Relaxed structures from a DFT study of these cases:
- N on O's site with added F near the interface of amorphous Al2O3 on amorphous InGaZnO4
- N on O's site near the interface of amorphous Al2O3 on amorphous InGaZnO4

They can include metastable forms and reference structures, such as a clean host or a free molecule. Learned potentials proposed many of the starting structures, and made any amorphous part.

A periodic cell (Al52FGa20In20NO157Zn20, charge +1, net moment 1 μB), relaxed in r2SCAN:
271
Lattice="11 0 0 0 11 0 0 0 25.6374" pbc="T T T"
O 7.574 9.483 0.22
O 0.282 9.919 0.237
Ga 8.303 3.753 0.311
In 2.577 3.95 0.494
Zn 6.965 0.259 0.685
Zn 3.561 0.543 0.683
O 5.711 7.185 0.654
In 9.413 9.09 1.039
Ga 5.697 5.299 1.068
O 8.98 5.324 1.097
In 3.586 7.513 1.063
O 1.4 7.722 1.138
O 5.856 3.233 1.168
In 10.957 6.146 1.176
O 3.844 5.385 1.323
O 3.1 2.204 1.645
O 9.091 2.657 1.603
Zn 10.991 2.898 1.636
O 3.342 9.82 1.599
O 0.419 0.975 1.74
Zn 1.466 9.646 1.833
O 0.941 4.469 2.178
O 5.823 0.284 2.356
O 8.778 10.615 2.437
O 9.632 7.551 2.527
Ga 5.781 2.12 2.56
O 6.399 5.551 2.856
Zn 8.458 5.81 2.949
Ga 10.352 0.312 3.063
O 4.305 7.698 3.071
Ga 2.842 2.029 3.436
Zn 8.847 2.881 3.496
O 0.377 9.732 3.475
In 4.27 9.883 3.483
O 1.015 6.701 3.704
O 7.148 2.105 3.808
O 4.592 2.697 3.883
Zn 4.973 4.707 3.958
Ga 1.321 4.859 3.975
Ga 10.715 7.988 3.965
In 7.365 10.92 4.105
O 2.925 0.38 4.197
Zn 2.849 7.109 4.193
In 6.057 7.32 4.242
O 9.373 4.544 4.253
O 1.621 2.998 4.357
O 10.091 1.465 4.472
O 6.013 9.384 4.476
O 3.191 5.191 4.569
O 7.947 6.888 4.972
Zn 1.577 10.201 4.992
O 2.914 8.824 5.062
Ga 5.742 2.435 5.467
O 6.177 4.247 5.512
O 8.745 10.047 5.454
Zn 0.123 2.941 5.649
O 10.65 8.135 5.771
O 6.622 0.915 5.925
O 0.845 4.894 5.905
In 8.279 4.979 5.946
O 5.088 6.802 6.073
In 9.756 0.534 6.448
In 2.797 4.072 6.396
O 4.161 2.365 6.565
In 8.654 8.226 6.567
Zn 0.256 6.519 6.705
O 0.807 10.748 6.685
In 3.893 8.287 6.811
Zn 2.742 0.941 6.984
O 9.73 2.617 7.021
O 1.51 2.53 7.164
O 4.179 10.407 7.177
Zn 5.666 5.375 7.318
O 9.381 6.292 7.374
O 1.731 7.642 7.551
In 6.379 10.807 7.62
O 7.425 4.394 7.776
O 7.033 8.8 7.777
Ga 0.806 9.265 7.826
O 8.444 0.389 8.12
O 4.026 4.512 8.078
In 8.094 2.528 8.506
Ga 4.413 2.665 8.514
O 6.08 1.834 8.622
O 10.126 9.025 8.603
In 0.224 3.048 8.763
O 4.165 8.285 8.894
O 3.322 1.145 9.039
Zn 8.509 5.498 9.01
Ga 3.857 10.214 9.04
O 5.968 6.087 9.245
O 1.955 9.811 9.216
Zn 2.299 7.422 9.437
O 10.915 1.144 9.558
O 9.43 3.802 9.644
In 6.245 8.129 9.598
O 5.633 10.337 9.79
Zn 1.635 0.548 10.016
O 1.692 3.857 9.992
In 9.367 10.884 9.959
Ga 10.017 7.865 10.1
Ga 4.702 5.175 10.203
O 8.335 7.053 10.214
O 0.528 6.88 10.333
O 4.534 3.321 10.36
Zn 6.103 1.251 10.52
O 8.066 1.46 10.565
O 3.276 6.337 10.716
F 3.292 9.043 11.127
Ga 2.87 2.955 11.175
O 9.795 9.332 11.276
In 1.159 5.263 11.57
O 2.176 1.329 11.686
In 9.202 2.783 11.719
Zn 7.608 6.22 11.928
O 5.505 5.714 11.987
O 5.763 8.425 12.02
Ga 4.345 7.155 12.058
O 5.33 1.25 12.25
N 3.293 9.946 12.229
O 10.975 3.608 12.257
O 8.162 4.488 12.4
O 2.833 4.203 12.507
Zn 5.225 10.361 12.46
O 10.124 1.02 12.757
Ga 0.935 1.248 13.053
Ga 9.752 8.933 13.075
O 8.274 7.732 13.16
O 3.28 7.527 13.449
O 0.482 8.232 13.448
Zn 4.358 4.662 13.466
Ga 2.117 9.137 13.531
O 0.563 5.593 13.6
Ga 6.019 2.003 13.733
O 7.855 2.165 13.793
Ga 6.692 8.378 13.808
O 5.928 3.8 14.079
Al 0.076 3.97 14.052
Al 7.803 4.058 14.072
O 6.342 10.161 14.104
O 1.387 10.779 14.082
O 1.039 2.516 14.332
O 9.464 9.9 14.579
Al 0.584 6.917 14.668
In 9.359 1.026 14.803
O 9.465 3.824 14.855
O 7.473 5.595 15.024
O 5.713 7.604 15.235
O 3.051 9.232 15.194
O 4.135 5.7 15.273
Al 3.652 7.516 15.328
O 5.359 1.423 15.404
O 1.983 6.762 15.676
O 10.178 7.212 15.653
Al 6.231 10.909 15.714
O 3.11 3.409 15.824
Al 5.832 5.671 15.816
Al 1.922 10.46 15.795
Al 1.427 2.531 16.089
O 0.696 4.276 16.07
Al 2.465 5.049 16.076
Al 8.605 6.485 16.107
Al 9.808 8.968 16.055
O 7.874 0.27 16.256
O 2.293 1.034 16.36
Al 4.613 2.74 16.435
O 8.162 8.258 16.355
O 0.412 9.68 16.447
O 10.556 1.875 16.455
Al 9.824 3.564 16.671
O 5.742 4.105 16.791
O 5.515 9.74 16.805
Al 6.5 8.215 16.961
O 8.073 2.782 17.232
O 8.917 5.119 17.208
O 3.956 7.653 17.294
O 6.673 6.392 17.354
Al 7.281 4.288 17.643
O 2.697 10.156 17.709
Al 7.913 1.135 17.799
O 2.527 5.223 17.846
Al 4.168 9.308 17.858
O 4.305 1.944 17.962
O 1.542 2.601 18.085
Al 2.636 1.078 18.193
Al 0.952 9.579 18.157
Al 2.74 6.874 18.36
O 10.313 3.508 18.5
O 1.373 7.935 18.578
O 6.487 0.522 18.651
Al 10.893 1.802 18.688
Al 1.166 4.318 18.653
O 6.743 8.49 18.731
O 10.191 9.093 18.652
O 9.333 0.823 18.788
O 0.875 0.226 18.864
O 0.117 5.743 18.898
Al 9.46 5.034 19.228
Al 7.205 6.775 19.16
O 7.465 4.727 19.343
O 8.941 6.819 19.333
Al 10.689 7.428 19.306
Al 5.126 1.504 19.497
O 4.545 9.341 19.636
Al 9.473 10.316 19.704
Al 6.378 9.962 19.808
O 3.339 0.883 19.915
O 3.468 6.739 19.963
O 1.889 4.258 20.355
O 5.95 6.38 20.354
O 0.45 1.936 20.48
O 5.998 2.792 20.469
O 7.981 10.184 20.536
Al 0.97 0.216 20.756
Al 6.155 4.615 20.798
Al 4.852 7.76 20.753
O 5.569 0.341 20.892
O 2.047 9.758 20.854
O 9.78 4.7 20.957
O 0.103 7.467 21.03
Al 3.749 10.453 20.971
Al 2.961 5.481 21.082
O 10.434 10.404 21.128
Al 1.316 3.017 21.495
O 6.205 8.77 21.468
O 4.388 4.569 21.643
Al 6.607 1.648 21.833
Al 0.069 5.777 21.839
Al 1.658 8.177 21.788
O 3.619 8.275 22.007
O 1.843 6.295 22.177
Al 7.589 9.611 22.16
O 8.27 2.338 22.26
O 7.191 4.855 22.306
Al 8.87 4.192 22.399
O 2.704 2.461 22.509
O 1.01 0.476 22.565
O 0.466 4.001 22.654
O 3.871 10.935 22.776
Al 4.154 3.371 22.925
Al 10.609 10.25 22.905
O 6.989 0.101 23.024
O 9.062 9.079 23.012
O 5.617 2.394 23.137
O 9.789 5.933 23.108
Al 2.482 0.866 23.327
O 0.768 8.862 23.287
O 5.027 6.447 23.592
Al 4.15 7.92 23.632
Al 6.581 5.764 23.708
Al 9.284 7.46 23.772
Al 5.353 10.834 23.759
Al 8.713 1.728 23.881
O 10.003 0.538 24.209
O 9.323 3.542 24.209
O 7.583 7.167 24.195
Al 0.105 3.954 24.342
O 5.363 9.127 24.258
O 4.069 3.484 24.691
O 2.834 8.053 24.765
O 2.158 0.543 24.985
Al 5.721 2.648 25.023
Al 1.05 8.395 25.018
O 6.702 4.612 25.094
O 5.207 0.816 25.245
O 7.51 1.958 25.187
O 1.004 5.167 25.223
O 10.274 7.663 25.237
Al 6.563 8.224 25.202
O 0.6 2.591 25.347
Al 0.451 0.756 25.508

A periodic cell (Al52FGa20In20NO157Zn20, charge +2), relaxed in r2SCAN:
271
Lattice="11 0 0 0 11 0 0 0 25.6374" pbc="T T T"
O 7.588 9.478 0.224
O 0.284 9.903 0.239
Ga 8.303 3.739 0.29
In 2.584 3.931 0.513
Zn 6.934 0.237 0.676
Zn 3.553 0.517 0.665
O 5.718 7.18 0.674
Ga 5.699 5.287 1.086
O 8.987 5.294 1.114
In 3.583 7.499 1.078
O 1.397 7.707 1.136
In 9.42 9.073 1.058
O 5.849 3.211 1.177
In 10.97 6.123 1.167
O 3.846 5.373 1.333
O 9.099 2.677 1.613
Zn 0.01 2.866 1.64
O 3.356 9.8 1.609
O 0.409 0.945 1.746
O 3.096 2.168 1.654
Zn 1.476 9.628 1.837
O 0.95 4.443 2.181
O 5.843 0.266 2.363
O 9.656 7.516 2.531
O 8.815 10.58 2.482
Ga 5.799 2.098 2.573
O 6.396 5.514 2.88
Zn 8.463 5.783 2.976
Ga 10.392 0.27 3.111
O 4.308 7.667 3.094
Ga 2.851 1.978 3.449
Zn 8.87 2.821 3.518
O 0.419 9.692 3.504
In 4.29 9.849 3.503
O 1.054 6.664 3.712
O 7.156 2.084 3.838
O 4.601 2.656 3.906
Zn 4.979 4.663 3.975
Ga 1.337 4.821 3.987
Ga 10.75 7.943 3.965
In 7.399 10.894 4.137
O 2.932 0.33 4.217
O 9.392 4.498 4.247
Zn 2.876 7.07 4.245
In 6.053 7.283 4.279
O 1.63 2.959 4.361
O 10.105 1.425 4.516
O 6.054 9.347 4.459
O 3.207 5.144 4.603
O 7.949 6.812 4.979
Zn 1.608 10.129 5.047
O 2.958 8.77 5.126
Ga 5.735 2.379 5.498
O 8.773 10.036 5.51
O 6.175 4.204 5.558
Zn 0.135 2.885 5.664
O 10.653 8.07 5.772
O 0.855 4.854 5.92
O 6.637 0.877 5.961
In 8.343 4.905 5.968
O 5.082 6.755 6.119
In 2.796 4.01 6.423
In 9.774 0.506 6.547
In 8.665 8.171 6.544
O 4.165 2.31 6.607
Zn 0.29 6.485 6.737
O 0.839 10.695 6.743
In 3.878 8.21 6.921
Zn 2.744 0.868 7.028
O 9.706 2.621 7.042
O 1.507 2.481 7.183
O 4.213 10.319 7.222
Zn 5.702 5.313 7.311
O 9.402 6.229 7.389
O 1.728 7.615 7.608
In 6.417 10.746 7.652
O 7.432 4.345 7.786
O 7.064 8.726 7.752
Ga 0.815 9.243 7.918
O 4.046 4.449 8.11
O 8.454 0.363 8.208
In 8.03 2.458 8.585
Ga 4.421 2.556 8.569
O 6.061 1.737 8.732
O 10.152 9.049 8.715
In 0.18 3.013 8.759
O 3.313 1.048 9.046
Zn 8.519 5.437 9.021
O 4.222 8.226 9.035
Ga 3.929 10.157 9.095
O 5.924 6.026 9.216
O 2.066 9.687 9.288
O 10.919 1.084 9.47
Zn 2.225 7.577 9.565
In 6.357 8.08 9.611
O 9.375 3.74 9.688
O 5.718 10.246 9.761
Zn 1.626 0.478 10.032
O 1.59 3.916 9.991
Ga 4.547 5.119 10.041
In 9.381 10.913 10.11
O 8.293 6.956 10.204
Ga 9.899 7.907 10.193
O 4.443 3.274 10.376
O 0.452 7.002 10.455
Zn 6.06 0.95 10.719
O 7.982 1.443 10.67
O 3.148 6.289 10.664
Ga 2.784 3.015 11.157
O 9.232 9.263 11.352
F 0.664 10.139 11.389
In 1.069 5.323 11.561
O 2.128 1.41 11.654
In 9.091 2.835 11.769
Ga 4.357 7.218 11.788
O 5.325 5.575 11.877
Zn 7.406 6.278 11.95
O 6.051 8.046 11.91
O 10.87 3.691 12.296
O 5.088 0.976 12.404
O 8.074 4.568 12.432
O 2.736 4.237 12.533
N 3.369 8.851 12.458
O 10.064 1.076 12.767
Ga 1.605 9.409 12.774
Ga 0.871 1.361 12.979
Ga 9.541 8.936 13.158
Zn 4.415 10.332 13.337
Zn 4.335 4.702 13.383
O 3.485 7.619 13.396
O 8.248 7.623 13.417
O 0.312 8.277 13.364
O 0.583 5.67 13.614
Ga 5.938 1.938 13.681
O 7.783 2.182 13.771
Ga 6.623 8.386 13.769
O 1.538 10.853 13.891
O 5.841 3.749 14.014
Al 0.048 4.066 14.103
Al 7.709 4.061 14.091
O 6.258 10.136 14.147
O 0.995 2.571 14.305
Al 0.611 7.051 14.624
O 9.483 9.94 14.681
In 9.322 1.062 14.81
O 9.408 3.873 14.85
O 7.394 5.565 15.072
O 3.419 9.472 15.121
O 4.107 5.782 15.181
O 5.72 7.638 15.282
Al 3.708 7.686 15.32
O 5.323 1.419 15.399
O 2.034 6.927 15.598
Al 2.048 10.479 15.585
O 10.245 7.256 15.677
Al 6.234 10.928 15.744
O 3.092 3.472 15.784
Al 5.764 5.761 15.848
O 0.691 4.349 16.002
Al 2.465 5.148 15.99
Al 8.655 6.512 15.972
Al 1.428 2.583 16.055
Al 9.869 8.993 16.191
O 7.857 0.365 16.258
O 2.264 1.05 16.279
O 0.585 9.661 16.298
O 10.533 1.941 16.439
Al 4.597 2.787 16.387
O 8.198 8.231 16.381
Al 9.767 3.617 16.666
O 5.697 4.157 16.758
O 5.606 9.766 16.879
Al 6.555 8.228 16.99
O 8.043 2.887 17.238
O 8.917 5.212 17.188
O 3.94 7.721 17.276
O 6.588 6.403 17.42
Al 7.243 4.423 17.606
O 2.774 10.233 17.713
Al 7.896 1.233 17.797
O 2.498 5.299 17.772
O 4.301 1.99 17.919
Al 4.216 9.356 17.857
O 1.548 2.636 18.024
Al 1.044 9.644 18.021
Al 2.655 1.108 18.124
Al 2.736 6.932 18.333
O 10.158 9.146 18.394
O 10.328 3.565 18.468
Al 10.9 1.84 18.633
Al 1.177 4.356 18.603
O 1.371 8.009 18.551
O 6.491 0.592 18.653
O 9.334 0.877 18.75
O 0.87 0.243 18.796
O 6.78 8.517 18.763
O 0.13 5.791 18.886
Al 9.455 5.083 19.202
Al 7.213 6.804 19.19
Al 10.699 7.487 19.225
O 7.475 4.795 19.334
O 8.964 6.881 19.352
Al 5.122 1.57 19.467
O 4.569 9.38 19.64
Al 9.486 10.335 19.601
Al 6.396 10.009 19.799
O 3.337 0.949 19.881
O 3.474 6.768 19.927
O 1.896 4.274 20.309
O 0.462 1.944 20.426
O 5.958 6.422 20.395
O 5.995 2.845 20.456
O 8.017 10.22 20.502
Al 0.995 0.22 20.688
Al 6.158 4.654 20.807
Al 4.859 7.806 20.752
O 2.107 9.79 20.839
O 5.571 0.397 20.876
O 9.776 4.724 20.928
Al 3.782 10.539 20.934
Al 2.967 5.5 21.039
O 0.133 7.508 20.965
O 10.483 10.334 21.02
Al 1.318 3.027 21.456
O 6.207 8.831 21.47
O 4.375 4.599 21.649
Al 6.602 1.691 21.818
Al 0.051 5.791 21.803
Al 1.698 8.217 21.769
O 3.62 8.223 22.022
O 1.811 6.309 22.113
Al 7.613 9.648 22.131
O 8.275 2.354 22.24
O 7.199 4.866 22.312
Al 8.879 4.198 22.386
O 0.999 0.483 22.504
O 2.696 2.471 22.494
O 0.452 4.001 22.622
Al 10.621 10.247 22.839
O 3.878 10.948 22.754
Al 4.143 3.386 22.927
O 7.003 0.127 23.012
O 9.079 9.088 22.97
O 5.618 2.422 23.131
O 9.785 5.966 23.065
Al 2.467 0.862 23.296
O 0.78 8.868 23.262
O 5.035 6.435 23.642
Al 6.595 5.761 23.726
Al 4.156 7.907 23.65
Al 5.36 10.829 23.739
Al 9.282 7.478 23.762
Al 8.704 1.709 23.857
O 10.008 0.525 24.167
O 9.329 3.547 24.194
O 7.591 7.171 24.204
Al 0.12 3.92 24.324
O 5.366 9.126 24.261
O 4.059 3.472 24.696
O 2.831 8.043 24.77
O 2.15 0.52 24.955
Al 5.715 2.642 25.025
Al 1.049 8.391 25.009
O 6.706 4.607 25.11
O 5.209 0.807 25.231
O 7.518 1.959 25.183
O 1.009 5.135 25.214
O 10.277 7.655 25.225
Al 6.564 8.221 25.213
O 0.589 2.56 25.343
Al 0.444 0.729 25.497

A periodic cell (Al52FGa20In20NO157Zn20, charge +2), relaxed in r2SCAN:
271
Lattice="11 0 0 0 11 0 0 0 25.6374" pbc="T T T"
O 7.577 9.479 0.228
O 0.282 9.915 0.241
Ga 8.293 3.754 0.297
In 2.58 3.949 0.503
Zn 6.951 0.25 0.676
Zn 3.555 0.539 0.681
O 5.714 7.181 0.666
In 9.416 9.083 1.05
Ga 5.695 5.293 1.085
O 8.985 5.312 1.112
In 3.583 7.506 1.062
O 1.399 7.719 1.145
O 5.853 3.23 1.175
In 10.971 6.14 1.19
O 3.842 5.384 1.33
O 3.109 2.202 1.65
O 9.101 2.7 1.615
Zn 0.011 2.888 1.643
O 3.356 9.801 1.577
O 0.416 0.968 1.74
Zn 1.479 9.644 1.833
O 0.95 4.46 2.194
O 5.834 0.28 2.356
O 8.796 10.616 2.439
O 9.656 7.541 2.537
Ga 5.789 2.116 2.567
O 6.406 5.535 2.872
Zn 8.472 5.805 2.97
Ga 10.375 0.293 3.077
O 4.318 7.68 3.072
Ga 2.859 2.019 3.442
Zn 8.865 2.856 3.521
O 0.404 9.721 3.486
In 4.293 9.866 3.459
O 1.036 6.678 3.727
O 7.158 2.094 3.813
O 4.608 2.683 3.907
Zn 4.991 4.693 3.987
Ga 1.335 4.832 3.999
Ga 10.745 7.979 3.975
O 2.947 0.353 4.15
In 7.381 10.906 4.098
Zn 2.871 7.087 4.202
In 6.077 7.312 4.24
O 9.391 4.527 4.256
O 1.631 2.969 4.37
O 10.103 1.455 4.478
O 6.027 9.374 4.474
O 3.208 5.167 4.596
O 7.973 6.865 4.961
Zn 1.626 10.205 4.995
O 2.943 8.807 5.061
O 8.769 10.007 5.426
Ga 5.76 2.404 5.489
O 6.199 4.223 5.543
Zn 0.174 2.901 5.706
O 10.681 8.111 5.787
O 6.691 0.909 5.944
O 0.872 4.855 5.928
In 8.312 4.97 5.951
O 5.117 6.77 6.068
In 9.774 0.487 6.427
In 2.832 4.042 6.43
O 4.197 2.328 6.606
In 8.685 8.198 6.564
Zn 0.286 6.483 6.715
O 0.831 10.727 6.681
In 3.935 8.273 6.801
Zn 2.749 0.901 7.091
O 9.815 2.53 7.086
O 1.566 2.495 7.205
O 4.209 10.392 7.186
Zn 5.71 5.34 7.311
O 9.409 6.262 7.38
O 1.759 7.617 7.537
In 6.423 10.771 7.615
O 7.055 8.759 7.741
O 7.48 4.357 7.783
Ga 0.816 9.233 7.798
O 8.503 0.346 8.13
O 4.079 4.476 8.106
In 8.127 2.482 8.508
Ga 4.459 2.604 8.554
O 10.147 8.994 8.593
O 6.127 1.784 8.653
In 0.297 2.871 8.854
O 4.215 8.245 8.877
Zn 8.586 5.44 9.025
O 3.364 1.086 9.122
Ga 3.917 10.175 9.051
O 6 6.06 9.218
O 2.001 9.743 9.182
Zn 2.309 7.402 9.422
In 6.294 8.1 9.58
O 0.151 0.969 9.712
O 9.476 3.715 9.665
O 5.709 10.275 9.755
O 1.696 3.861 10.011
In 9.453 10.864 9.952
Ga 4.7 5.16 10.138
Ga 10.024 7.846 10.096
O 8.348 7.015 10.207
O 0.528 6.856 10.309
Zn 1.819 0.234 10.383
O 4.574 3.314 10.376
Zn 6.169 1.129 10.542
O 8.115 1.405 10.571
O 3.257 6.253 10.676
F 3.148 8.696 11.107
Ga 2.908 2.998 11.162
O 9.793 9.306 11.272
In 1.155 5.273 11.564
O 2.165 1.461 11.782
In 9.163 2.772 11.75
N 3.008 10.03 11.823
Zn 7.584 6.248 11.946
O 5.495 5.752 11.961
Ga 4.281 7.175 12.014
O 5.682 8.465 12.021
O 5.282 1.195 12.219
O 10.908 3.673 12.291
O 8.143 4.509 12.401
Zn 4.939 10.325 12.435
O 2.848 4.232 12.518
O 10.111 1.058 12.79
Ga 0.907 1.307 13.103
Ga 9.743 8.936 13.074
O 8.219 7.774 13.15
Zn 4.387 4.726 13.439
O 3.257 7.556 13.438
O 0.501 8.303 13.416
Ga 2.169 9.231 13.412
O 0.588 5.633 13.596
Ga 5.983 1.971 13.69
O 7.826 2.173 13.764
Ga 6.624 8.444 13.765
O 5.906 3.778 14.023
Al 0.043 4.04 14.094
Al 7.757 4.064 14.073
O 6.218 10.209 14.072
O 1.397 10.823 14.061
O 1.019 2.593 14.345
Al 0.622 6.995 14.622
O 9.429 9.916 14.57
In 9.315 1.037 14.813
O 9.421 3.864 14.861
O 7.431 5.607 15.021
O 3.069 9.288 15.135
O 4.121 5.734 15.249
O 5.707 7.645 15.237
Al 3.637 7.563 15.299
O 5.32 1.458 15.383
O 10.179 7.235 15.579
O 1.976 6.81 15.684
Al 6.174 10.935 15.693
O 3.08 3.447 15.834
Al 5.802 5.739 15.835
Al 1.919 10.479 15.764
Al 8.62 6.495 16.045
Al 9.806 8.976 16.031
Al 1.407 2.569 16.099
O 0.661 4.319 16.075
Al 2.447 5.092 16.065
O 7.822 0.306 16.238
O 2.257 1.058 16.351
O 10.525 1.907 16.444
Al 4.591 2.776 16.418
O 8.178 8.251 16.372
O 0.407 9.691 16.424
Al 9.788 3.592 16.676
O 5.722 4.14 16.764
O 5.511 9.767 16.815
Al 6.508 8.247 16.959
O 8.049 2.822 17.231
O 8.901 5.166 17.203
O 3.935 7.685 17.281
O 6.626 6.418 17.376
Al 7.255 4.338 17.627
O 2.686 10.178 17.692
Al 7.887 1.167 17.786
O 2.498 5.254 17.84
O 4.29 1.972 17.946
Al 4.158 9.332 17.854
O 1.519 2.623 18.08
Al 0.939 9.603 18.135
Al 2.622 1.099 18.175
Al 2.725 6.906 18.345
O 10.293 3.535 18.5
Al 1.152 4.338 18.647
O 1.352 7.959 18.577
O 10.175 9.115 18.642
O 6.473 0.553 18.654
Al 10.875 1.823 18.688
O 6.746 8.523 18.734
O 9.314 0.845 18.771
O 0.86 0.243 18.857
O 0.099 5.763 18.927
Al 9.43 5.051 19.238
Al 7.189 6.805 19.162
O 7.454 4.755 19.337
Al 10.671 7.459 19.295
O 8.93 6.842 19.364
Al 5.113 1.538 19.483
O 4.535 9.366 19.634
Al 9.458 10.341 19.694
Al 6.369 9.992 19.805
O 3.325 0.916 19.901
O 3.458 6.761 19.948
O 1.875 4.27 20.348
O 5.94 6.405 20.363
O 0.434 1.949 20.478
O 5.984 2.819 20.467
O 7.972 10.216 20.54
Al 0.964 0.227 20.748
Al 4.839 7.786 20.748
Al 6.144 4.638 20.799
O 5.551 0.37 20.888
O 2.057 9.78 20.858
O 9.761 4.705 20.963
O 0.107 7.476 21.026
Al 3.752 10.5 20.957
Al 2.957 5.493 21.058
O 10.433 10.399 21.116
Al 1.312 3.024 21.493
O 6.188 8.799 21.47
O 4.373 4.59 21.645
Al 6.591 1.667 21.829
Al 0.05 5.766 21.846
Al 1.674 8.208 21.797
O 3.607 8.253 22.018
O 1.818 6.309 22.146
Al 7.581 9.627 22.158
O 8.259 2.345 22.258
O 7.178 4.864 22.309
Al 8.848 4.187 22.404
O 2.7 2.469 22.507
O 1 0.488 22.558
O 0.466 4.014 22.653
O 3.865 10.94 22.772
Al 4.146 3.385 22.929
Al 10.601 10.257 22.899
O 6.981 0.115 23.027
O 9.055 9.084 23.004
O 5.612 2.412 23.139
O 9.777 5.947 23.104
Al 2.474 0.871 23.324
O 0.761 8.87 23.285
O 5.019 6.441 23.621
Al 4.147 7.917 23.642
Al 6.577 5.767 23.719
Al 9.274 7.47 23.777
Al 5.345 10.833 23.757
Al 8.699 1.718 23.876
O 9.994 0.534 24.205
O 9.318 3.545 24.204
O 7.577 7.17 24.203
Al 0.103 3.946 24.345
O 5.357 9.127 24.265
O 4.062 3.487 24.696
O 2.821 8.041 24.762
O 2.154 0.542 24.981
Al 5.712 2.648 25.027
Al 1.043 8.393 25.021
O 6.703 4.615 25.103
O 5.204 0.817 25.243
O 7.511 1.962 25.196
O 1 5.159 25.23
O 10.271 7.659 25.241
Al 6.559 8.225 25.212
O 0.589 2.583 25.348
Al 0.446 0.749 25.506
